Relaxed structures: In0.3125Ga0.6875As0.75P0.25/In0.5Al0.5As0.0625P0.9375 on GaAs(001)

Each layer is strained to the substrate's lattice, and an alloy is one quasirandom cell.

A superlattice of the two layers (Al12As20Ga15In21P28), relaxed in r2SCAN:
96
Lattice="7.9917 0 0 0 7.9917 0 0 0 34.5587" pbc="T T T"
In 7.976 0.018 0.643
Ga 4.006 7.986 0.635
Ga 7.925 4.016 0.695
Ga 4.053 4.026 0.75
As 1.977 4.023 2.039
P 6.006 4.091 2.126
As 2.101 7.988 2.093
As 5.887 7.912 2.167
In 5.958 2.054 3.621
Ga 5.996 5.953 3.632
In 2.04 2.023 3.655
In 1.979 5.991 3.703
P 7.872 6.063 5.095
As 7.985 1.92 5.192
As 4.095 5.957 5.201
As 4.009 2.033 5.309
In 7.975 4.054 6.642
Ga 7.955 7.924 6.556
Ga 4.015 7.968 6.605
Ga 4.013 4.02 6.692
As 1.983 7.965 7.988
As 5.998 7.983 8.02
P 2.097 4.013 8.057
P 5.895 4.004 8.081
Ga 2.032 2.042 9.392
Ga 5.968 2.04 9.387
Ga 2.036 5.946 9.396
Ga 5.962 5.953 9.391
As 7.988 5.891 10.724
As 7.977 2.107 10.751
As 4.006 6.003 10.833
As 4.023 1.99 10.866
In 7.972 7.979 12.228
Ga 4.055 4.026 12.256
Ga 7.932 4.019 12.26
Ga 4.028 7.964 12.275
As 2.004 4.006 13.569
P 5.986 4.095 13.65
As 2.087 7.976 13.698
As 5.921 7.87 13.798
In 2.045 2.036 15.228
In 5.962 2.073 15.165
Ga 5.999 5.887 15.233
In 1.985 5.946 15.273
P 7.886 5.865 16.682
As 7.978 2.095 16.752
As 4.091 5.945 16.791
As 4.027 2.012 16.87
Al 7.981 4.033 18.181
In 7.941 7.923 18.165
Al 4.053 7.965 18.179
Al 4.001 3.993 18.254
P 1.98 3.937 19.532
P 6.007 4.009 19.503
As 2.103 0.063 19.629
P 5.886 7.972 19.617
Al 2.014 2.075 21.02
In 5.967 2.033 21.067
In 2.027 5.924 21.108
In 5.954 5.951 21.105
P 0.118 2.009 22.412
P 3.867 2.124 22.505
P 7.986 5.993 22.568
P 3.991 5.885 22.679
In 0.046 0.051 24.007
In 3.955 0.054 23.994
In 0.037 3.953 24.023
Al 3.961 3.954 24.006
P 5.882 3.872 25.368
P 5.994 0.11 25.477
P 2.116 3.989 25.488
P 2.003 0.002 25.598
Al 2.031 2.025 26.833
Al 5.962 2.029 26.824
Al 2.033 5.962 26.837
In 5.957 5.953 26.826
P 0.001 2.121 28.07
P 3.996 1.997 28.187
P 0.11 5.877 28.19
P 3.882 5.995 28.306
In 0.02 0.042 29.524
Al 3.962 3.959 29.547
Al 3.99 0.036 29.556
Al 0.041 3.956 29.557
P 5.986 3.989 30.765
P 5.904 0.011 30.899
P 2.016 3.861 30.922
As 2.097 0.132 31.086
In 5.956 5.95 32.344
In 5.953 2.049 32.376
In 2.024 5.901 32.42
Al 2.03 2.104 32.517
P 0.045 2.137 33.815
P 7.959 5.889 33.848
P 3.949 2.053 33.942
P 4.019 5.965 33.951
